Relaxed surfaces of Pt2Cu (Pnma)

Miller indices refer to the conventional cell with roughly a = 7.8 Å, b = 2.8 Å, c = 8.2 Å. A slab's termination, or an adsorbate's site, needn't be the most stable one. Unless it was free, the lattice is the bulk crystal's, which may come from another functional.

A (203) slab (16 Cu and 32 Pt atoms), relaxed in r2SCAN:
48
Lattice="2.7307 0 0 0 28.1828 0 0 0 21.0388" pbc="T T F"
Pt 2.048 0.419 7.179
Pt 0.683 2.815 7.207
Pt 2.048 5.129 7.211
Pt 0.683 7.477 7.168
Cu 2.048 9.816 7.205
Pt 0.683 12.042 7.228
Cu 2.048 14.354 7.237
Pt 2.048 19.301 7.204
Pt 2.048 23.9 7.234
Pt 0.683 26.284 7.192
Cu 0.683 16.998 7.27
Cu 0.683 21.592 7.269
Pt 2.048 8.322 9.311
Pt 0.683 15.295 9.26
Pt 0.683 1.132 9.427
Cu 2.048 3.558 9.359
Cu 0.683 5.866 9.358
Cu 0.683 10.586 9.437
Pt 2.048 12.865 9.429
Pt 2.048 17.635 9.439
Cu 2.048 27.023 9.446
Pt 0.683 20.01 9.513
Pt 2.048 22.317 9.536
Pt 0.683 24.713 9.469
Pt 0.683 4.319 11.503
Pt 2.048 6.626 11.525
Pt 2.048 1.923 11.57
Pt 0.683 9.001 11.6
Pt 0.683 13.771 11.61
Cu 2.048 16.05 11.601
Pt 2.048 25.504 11.612
Cu 0.683 27.796 11.593
Pt 0.683 18.314 11.728
Cu 2.048 20.77 11.681
Cu 0.683 23.078 11.679
Pt 2.048 11.341 11.779
Pt 2.048 0.352 13.847
Pt 0.683 2.736 13.805
Cu 2.048 5.044 13.77
Pt 0.683 7.335 13.835
Cu 2.048 9.638 13.769
Cu 0.683 12.282 13.802
Pt 2.048 14.594 13.811
Cu 0.683 16.82 13.834
Pt 0.683 21.507 13.828
Pt 2.048 23.821 13.832
Pt 2.048 19.159 13.871
Pt 0.683 26.217 13.86

A (203) slab with H added as an adsorbate (32 Cu, 1 H and 64 Pt atoms), relaxed in r2SCAN with the first 48 atoms held:
97
Lattice="5.4615 0 0 0 28.1828 0 0 0 21.0388" pbc="T T F"
Pt 2.048 0.419 5.929
Pt 4.779 0.419 5.929
Pt 0.683 7.477 5.918
Pt 3.413 7.477 5.918
Pt 0.683 26.284 5.942
Pt 3.413 26.284 5.942
Pt 0.683 2.815 5.957
Pt 3.413 2.815 5.957
Pt 2.048 5.129 5.961
Pt 4.779 5.129 5.961
Cu 2.048 9.816 5.955
Cu 4.779 9.816 5.955
Pt 0.683 12.042 5.978
Pt 3.413 12.042 5.978
Cu 2.048 14.354 5.987
Cu 4.779 14.354 5.987
Cu 0.683 16.998 6.02
Cu 3.413 16.998 6.02
Pt 2.048 19.301 5.954
Pt 4.779 19.301 5.954
Cu 0.683 21.592 6.019
Cu 3.413 21.592 6.019
Pt 2.048 23.9 5.984
Pt 4.779 23.9 5.984
Pt 0.683 15.295 8.01
Pt 3.413 15.295 8.01
Cu 2.048 3.558 8.109
Cu 4.779 3.558 8.109
Cu 0.683 5.866 8.108
Cu 3.413 5.866 8.108
Pt 2.048 8.322 8.061
Pt 4.779 8.322 8.061
Pt 0.683 1.132 8.177
Pt 3.413 1.132 8.177
Cu 0.683 10.586 8.187
Cu 3.413 10.586 8.187
Pt 2.048 12.865 8.179
Pt 4.779 12.865 8.179
Pt 2.048 17.635 8.189
Pt 4.779 17.635 8.189
Pt 0.683 24.713 8.219
Pt 3.413 24.713 8.219
Cu 2.048 27.023 8.196
Cu 4.779 27.023 8.196
Pt 0.683 20.01 8.263
Pt 3.413 20.01 8.263
Pt 2.048 22.317 8.286
Pt 4.779 22.317 8.286
Pt 2.048 1.923 10.312
Pt 4.779 1.925 10.312
Pt 0.682 4.325 10.252
Pt 3.414 4.325 10.252
Pt 2.048 6.637 10.28
Pt 4.779 6.638 10.295
Cu 0.682 27.794 10.344
Cu 3.414 27.794 10.344
Pt 0.683 9.012 10.352
Pt 3.413 9.012 10.352
Pt 0.683 13.775 10.369
Pt 3.414 13.775 10.369
Cu 2.048 16.053 10.357
Cu 4.779 16.053 10.357
Cu 2.048 20.777 10.434
Cu 4.779 20.776 10.434
Cu 0.683 23.075 10.431
Cu 3.414 23.075 10.431
Pt 2.048 25.498 10.358
Pt 4.779 25.498 10.358
Pt 2.048 11.353 10.528
Pt 4.779 11.35 10.527
Pt 0.683 18.314 10.48
Pt 3.413 18.314 10.48
Cu 2.048 5.025 12.502
Cu 4.779 5.026 12.514
Cu 2.048 9.672 12.51
Cu 4.779 9.664 12.519
Pt 2.048 0.35 12.601
Pt 4.779 0.35 12.601
Pt 0.683 2.722 12.552
Pt 3.413 2.722 12.552
Pt 0.655 7.332 12.628
Pt 3.441 7.332 12.628
Cu 0.682 12.282 12.559
Cu 3.414 12.282 12.559
Pt 2.048 14.601 12.57
Pt 4.779 14.6 12.57
Cu 0.682 16.824 12.594
Cu 3.414 16.824 12.594
Pt 2.048 19.167 12.62
Pt 4.779 19.166 12.62
Pt 0.683 21.513 12.59
Pt 3.414 21.513 12.59
Pt 2.048 23.824 12.587
Pt 4.779 23.824 12.587
Pt 0.683 26.22 12.609
Pt 3.413 26.22 12.609
H 2.048 7.534 13.665

A (203) slab with H added as an adsorbate (32 Cu, 1 H and 64 Pt atoms), relaxed in r2SCAN with the first 48 atoms held:
97
Lattice="5.4615 0 0 0 28.1828 0 0 0 21.0388" pbc="T T F"
Pt 2.048 0.419 5.929
Pt 4.779 0.419 5.929
Pt 0.683 7.477 5.918
Pt 3.413 7.477 5.918
Pt 0.683 26.284 5.942
Pt 3.413 26.284 5.942
Pt 0.683 2.815 5.957
Pt 3.413 2.815 5.957
Pt 2.048 5.129 5.961
Pt 4.779 5.129 5.961
Cu 2.048 9.816 5.955
Cu 4.779 9.816 5.955
Pt 0.683 12.042 5.978
Pt 3.413 12.042 5.978
Cu 2.048 14.354 5.987
Cu 4.779 14.354 5.987
Cu 0.683 16.998 6.02
Cu 3.413 16.998 6.02
Pt 2.048 19.301 5.954
Pt 4.779 19.301 5.954
Cu 0.683 21.592 6.019
Cu 3.413 21.592 6.019
Pt 2.048 23.9 5.984
Pt 4.779 23.9 5.984
Pt 0.683 15.295 8.01
Pt 3.413 15.295 8.01
Cu 2.048 3.558 8.109
Cu 4.779 3.558 8.109
Cu 0.683 5.866 8.108
Cu 3.413 5.866 8.108
Pt 2.048 8.322 8.061
Pt 4.779 8.322 8.061
Pt 0.683 1.132 8.177
Pt 3.413 1.132 8.177
Cu 0.683 10.586 8.187
Cu 3.413 10.586 8.187
Pt 2.048 12.865 8.179
Pt 4.779 12.865 8.179
Pt 2.048 17.635 8.189
Pt 4.779 17.635 8.189
Pt 0.683 24.713 8.219
Pt 3.413 24.713 8.219
Cu 2.048 27.023 8.196
Cu 4.779 27.023 8.196
Pt 0.683 20.01 8.263
Pt 3.413 20.01 8.263
Pt 2.048 22.317 8.286
Pt 4.779 22.317 8.286
Pt 2.048 1.925 10.313
Pt 4.779 1.925 10.313
Pt 0.683 4.324 10.254
Pt 3.413 4.328 10.253
Pt 2.042 6.632 10.286
Pt 4.785 6.632 10.286
Cu 0.683 27.796 10.346
Cu 3.413 27.797 10.346
Pt 0.683 9.007 10.352
Pt 3.413 9.013 10.351
Pt 0.683 13.775 10.367
Pt 3.413 13.775 10.367
Cu 2.048 16.055 10.355
Cu 4.779 16.055 10.355
Cu 2.048 20.779 10.434
Cu 4.779 20.779 10.434
Cu 0.683 23.078 10.431
Cu 3.413 23.077 10.431
Pt 2.048 25.5 10.358
Pt 4.779 25.5 10.358
Pt 2.047 11.346 10.536
Pt 4.78 11.346 10.536
Pt 0.683 18.317 10.479
Pt 3.413 18.316 10.48
Cu 2.044 5.035 12.518
Cu 4.783 5.035 12.518
Cu 2.045 9.63 12.515
Cu 4.782 9.63 12.515
Pt 2.048 0.356 12.605
Pt 4.779 0.356 12.605
Pt 0.683 2.729 12.552
Pt 3.413 2.728 12.555
Pt 3.413 7.309 12.56
Cu 0.683 12.298 12.556
Cu 3.413 12.298 12.556
Pt 2.048 14.61 12.567
Pt 4.779 14.61 12.567
Cu 0.683 16.832 12.594
Cu 3.413 16.831 12.595
Pt 2.048 19.172 12.62
Pt 4.779 19.172 12.62
Pt 0.683 21.518 12.589
Pt 3.413 21.518 12.589
Pt 2.048 23.829 12.588
Pt 4.779 23.829 12.588
Pt 0.683 26.225 12.61
Pt 3.413 26.225 12.61
Pt 0.683 7.35 12.701
H 0.683 7.31 14.245

A (203) slab with O2H added as an adsorbate (32 Cu, 1 H, 2 O and 64 Pt atoms), relaxed in r2SCAN with the first 48 atoms held:
99
Lattice="5.4615 0 0 0 28.1828 0 0 0 21.0388" pbc="T T F"
Pt 2.048 0.419 5.929
Pt 4.779 0.419 5.929
Pt 0.683 7.477 5.918
Pt 3.413 7.477 5.918
Pt 0.683 26.284 5.942
Pt 3.413 26.284 5.942
Pt 0.683 2.815 5.957
Pt 3.413 2.815 5.957
Pt 2.048 5.129 5.961
Pt 4.779 5.129 5.961
Cu 2.048 9.816 5.955
Cu 4.779 9.816 5.955
Pt 0.683 12.042 5.978
Pt 3.413 12.042 5.978
Cu 2.048 14.354 5.987
Cu 4.779 14.354 5.987
Cu 0.683 16.998 6.02
Cu 3.413 16.998 6.02
Pt 2.048 19.301 5.954
Pt 4.779 19.301 5.954
Cu 0.683 21.592 6.019
Cu 3.413 21.592 6.019
Pt 2.048 23.9 5.984
Pt 4.779 23.9 5.984
Pt 0.683 15.295 8.01
Pt 3.413 15.295 8.01
Cu 2.048 3.558 8.109
Cu 4.779 3.558 8.109
Cu 0.683 5.866 8.108
Cu 3.413 5.866 8.108
Pt 2.048 8.322 8.061
Pt 4.779 8.322 8.061
Pt 0.683 1.132 8.177
Pt 3.413 1.132 8.177
Cu 0.683 10.586 8.187
Cu 3.413 10.586 8.187
Pt 2.048 12.865 8.179
Pt 4.779 12.865 8.179
Pt 2.048 17.635 8.189
Pt 4.779 17.635 8.189
Pt 0.683 24.713 8.219
Pt 3.413 24.713 8.219
Cu 2.048 27.023 8.196
Cu 4.779 27.023 8.196
Pt 0.683 20.01 8.263
Pt 3.413 20.01 8.263
Pt 2.048 22.317 8.286
Pt 4.779 22.317 8.286
Pt 0.676 4.305 10.249
Pt 2.046 1.909 10.317
Pt 4.776 1.909 10.317
Pt 3.407 4.305 10.25
Pt 2.04 6.611 10.258
Pt 4.768 6.612 10.266
Pt 3.426 13.789 10.345
Cu 2.045 16.064 10.334
Cu 4.794 16.064 10.339
Cu 0.681 27.788 10.344
Cu 3.412 27.788 10.343
Pt 0.678 8.996 10.371
Pt 3.406 8.991 10.369
Pt 0.693 13.751 10.393
Cu 2.05 20.784 10.433
Cu 4.78 20.783 10.433
Cu 0.683 23.08 10.43
Cu 3.414 23.079 10.43
Pt 2.047 25.497 10.358
Pt 4.778 25.497 10.358
Pt 2.067 11.328 10.515
Pt 0.686 18.33 10.481
Pt 3.417 18.328 10.48
Pt 4.795 11.324 10.571
Cu 2.029 4.955 12.538
Cu 4.762 4.961 12.538
Cu 4.628 9.496 12.547
Cu 3.454 12.42 12.505
Pt 2.079 14.705 12.545
Pt 4.806 14.689 12.548
Pt 2.045 0.332 12.606
Pt 4.774 0.332 12.607
Pt 0.675 2.691 12.561
Pt 3.406 2.692 12.562
Pt 0.662 7.205 12.559
Pt 3.376 7.188 12.584
Cu 2.069 9.588 12.55
Cu 0.772 12.391 12.627
Cu 0.699 16.89 12.624
Cu 3.438 16.89 12.625
Pt 2.055 19.189 12.625
Pt 4.785 19.19 12.624
Pt 0.686 21.526 12.587
Pt 3.418 21.525 12.589
Pt 2.051 23.828 12.59
Pt 4.78 23.828 12.59
Pt 0.681 26.211 12.613
Pt 3.412 26.21 12.613
O 1.197 10.866 13.782
O 5.339 10.277 14.27
H 0.205 9.594 14.877

A (203) slab with O2H added as an adsorbate (32 Cu, 1 H, 2 O and 64 Pt atoms), relaxed in r2SCAN with the first 48 atoms held:
99
Lattice="5.4615 0 0 0 28.1828 0 0 0 21.0388" pbc="T T F"
Pt 2.048 0.419 5.929
Pt 4.779 0.419 5.929
Pt 0.683 7.477 5.918
Pt 3.413 7.477 5.918
Pt 0.683 26.284 5.942
Pt 3.413 26.284 5.942
Pt 0.683 2.815 5.957
Pt 3.413 2.815 5.957
Pt 2.048 5.129 5.961
Pt 4.779 5.129 5.961
Cu 2.048 9.816 5.955
Cu 4.779 9.816 5.955
Pt 0.683 12.042 5.978
Pt 3.413 12.042 5.978
Cu 2.048 14.354 5.987
Cu 4.779 14.354 5.987
Cu 0.683 16.998 6.02
Cu 3.413 16.998 6.02
Pt 2.048 19.301 5.954
Pt 4.779 19.301 5.954
Cu 0.683 21.592 6.019
Cu 3.413 21.592 6.019
Pt 2.048 23.9 5.984
Pt 4.779 23.9 5.984
Pt 0.683 15.295 8.01
Pt 3.413 15.295 8.01
Cu 2.048 3.558 8.109
Cu 4.779 3.558 8.109
Cu 0.683 5.866 8.108
Cu 3.413 5.866 8.108
Pt 2.048 8.322 8.061
Pt 4.779 8.322 8.061
Pt 0.683 1.132 8.177
Pt 3.413 1.132 8.177
Cu 0.683 10.586 8.187
Cu 3.413 10.586 8.187
Pt 2.048 12.865 8.179
Pt 4.779 12.865 8.179
Pt 2.048 17.635 8.189
Pt 4.779 17.635 8.189
Pt 0.683 24.713 8.219
Pt 3.413 24.713 8.219
Cu 2.048 27.023 8.196
Cu 4.779 27.023 8.196
Pt 0.683 20.01 8.263
Pt 3.413 20.01 8.263
Pt 2.048 22.317 8.286
Pt 4.779 22.317 8.286
Pt 2.049 1.912 10.316
Pt 4.778 1.912 10.316
Pt 0.683 4.309 10.25
Pt 3.414 4.308 10.251
Pt 2.05 6.614 10.266
Pt 4.777 6.614 10.266
Pt 3.414 13.786 10.348
Cu 2.04 16.059 10.342
Cu 4.787 16.059 10.342
Cu 0.683 27.79 10.344
Cu 3.414 27.789 10.343
Pt 0.683 8.996 10.355
Pt 3.414 8.993 10.378
Pt 0.683 13.751 10.392
Cu 2.048 20.781 10.433
Cu 4.778 20.781 10.433
Cu 0.683 23.079 10.431
Cu 3.413 23.079 10.43
Pt 2.048 25.498 10.358
Pt 4.779 25.498 10.358
Pt 2.049 11.326 10.533
Pt 4.778 11.326 10.532
Pt 0.683 18.325 10.481
Pt 3.413 18.323 10.48
Cu 2.054 4.976 12.537
Cu 4.774 4.976 12.537
Cu 3.413 12.388 12.501
Pt 2.049 0.337 12.605
Pt 4.778 0.337 12.605
Pt 0.683 2.7 12.559
Pt 3.414 2.701 12.561
Pt 0.683 7.215 12.561
Pt 3.414 7.236 12.588
Cu 2.104 9.563 12.553
Cu 4.727 9.564 12.552
Cu 0.684 12.367 12.632
Pt 2.049 14.673 12.553
Pt 4.778 14.673 12.553
Cu 0.683 16.873 12.617
Cu 3.414 16.872 12.616
Pt 2.049 19.183 12.623
Pt 4.778 19.183 12.623
Pt 0.683 21.522 12.587
Pt 3.413 21.522 12.589
Pt 2.049 23.827 12.59
Pt 4.777 23.827 12.59
Pt 0.683 26.212 12.613
Pt 3.413 26.213 12.613
O 0.684 10.59 13.568
O 0.672 10.58 15.055
H 0.682 9.625 15.219

A (203) slab with O2H added as an adsorbate (32 Cu, 1 H, 2 O and 64 Pt atoms), relaxed in r2SCAN with the first 48 atoms held:
99
Lattice="5.4615 0 0 0 28.1828 0 0 0 21.0388" pbc="T T F"
Pt 2.048 0.419 5.929
Pt 4.779 0.419 5.929
Pt 0.683 7.477 5.918
Pt 3.413 7.477 5.918
Pt 0.683 26.284 5.942
Pt 3.413 26.284 5.942
Pt 0.683 2.815 5.957
Pt 3.413 2.815 5.957
Pt 2.048 5.129 5.961
Pt 4.779 5.129 5.961
Cu 2.048 9.816 5.955
Cu 4.779 9.816 5.955
Pt 0.683 12.042 5.978
Pt 3.413 12.042 5.978
Cu 2.048 14.354 5.987
Cu 4.779 14.354 5.987
Cu 0.683 16.998 6.02
Cu 3.413 16.998 6.02
Pt 2.048 19.301 5.954
Pt 4.779 19.301 5.954
Cu 0.683 21.592 6.019
Cu 3.413 21.592 6.019
Pt 2.048 23.9 5.984
Pt 4.779 23.9 5.984
Pt 0.683 15.295 8.01
Pt 3.413 15.295 8.01
Cu 2.048 3.558 8.109
Cu 4.779 3.558 8.109
Cu 0.683 5.866 8.108
Cu 3.413 5.866 8.108
Pt 2.048 8.322 8.061
Pt 4.779 8.322 8.061
Pt 0.683 1.132 8.177
Pt 3.413 1.132 8.177
Cu 0.683 10.586 8.187
Cu 3.413 10.586 8.187
Pt 2.048 12.865 8.179
Pt 4.779 12.865 8.179
Pt 2.048 17.635 8.189
Pt 4.779 17.635 8.189
Pt 0.683 24.713 8.219
Pt 3.413 24.713 8.219
Cu 2.048 27.023 8.196
Cu 4.779 27.023 8.196
Pt 0.683 20.01 8.263
Pt 3.413 20.01 8.263
Pt 2.048 22.317 8.286
Pt 4.779 22.317 8.286
Pt 2.048 1.907 10.316
Pt 4.778 1.907 10.316
Pt 0.683 4.304 10.251
Pt 3.414 4.304 10.252
Pt 2.051 6.613 10.256
Pt 4.777 6.613 10.256
Pt 3.413 13.784 10.346
Cu 2.041 16.075 10.319
Cu 4.787 16.075 10.319
Cu 0.683 27.788 10.344
Cu 3.413 27.788 10.343
Pt 0.683 9.002 10.353
Pt 3.414 8.998 10.363
Pt 0.682 13.749 10.391
Cu 2.048 20.791 10.433
Cu 4.778 20.791 10.433
Cu 0.683 23.084 10.43
Cu 3.413 23.084 10.43
Pt 2.048 25.498 10.358
Pt 4.779 25.498 10.358
Pt 0.683 18.343 10.483
Pt 3.413 18.342 10.481
Pt 2.048 11.325 10.594
Pt 4.778 11.324 10.596
Cu 4.773 4.918 12.55
Cu 2.117 9.438 12.527
Cu 4.716 9.436 12.527
Cu 3.412 12.466 12.532
Pt 2.054 14.764 12.525
Pt 4.772 14.765 12.525
Pt 2.049 0.323 12.608
Pt 4.778 0.323 12.608
Pt 0.683 2.673 12.563
Pt 3.414 2.672 12.565
Cu 2.055 4.917 12.55
Pt 0.684 7.123 12.555
Pt 3.414 7.142 12.59
Cu 0.682 12.494 12.63
Cu 0.683 16.935 12.645
Cu 3.413 16.939 12.646
Pt 2.048 19.209 12.629
Pt 4.778 19.209 12.629
Pt 0.683 21.537 12.589
Pt 3.414 21.537 12.591
Pt 2.049 23.834 12.592
Pt 4.778 23.834 12.592
Pt 0.683 26.207 12.614
Pt 3.413 26.208 12.614
O 0.688 10.096 13.919
O 0.685 11.573 14.243
H 0.691 9.707 14.807
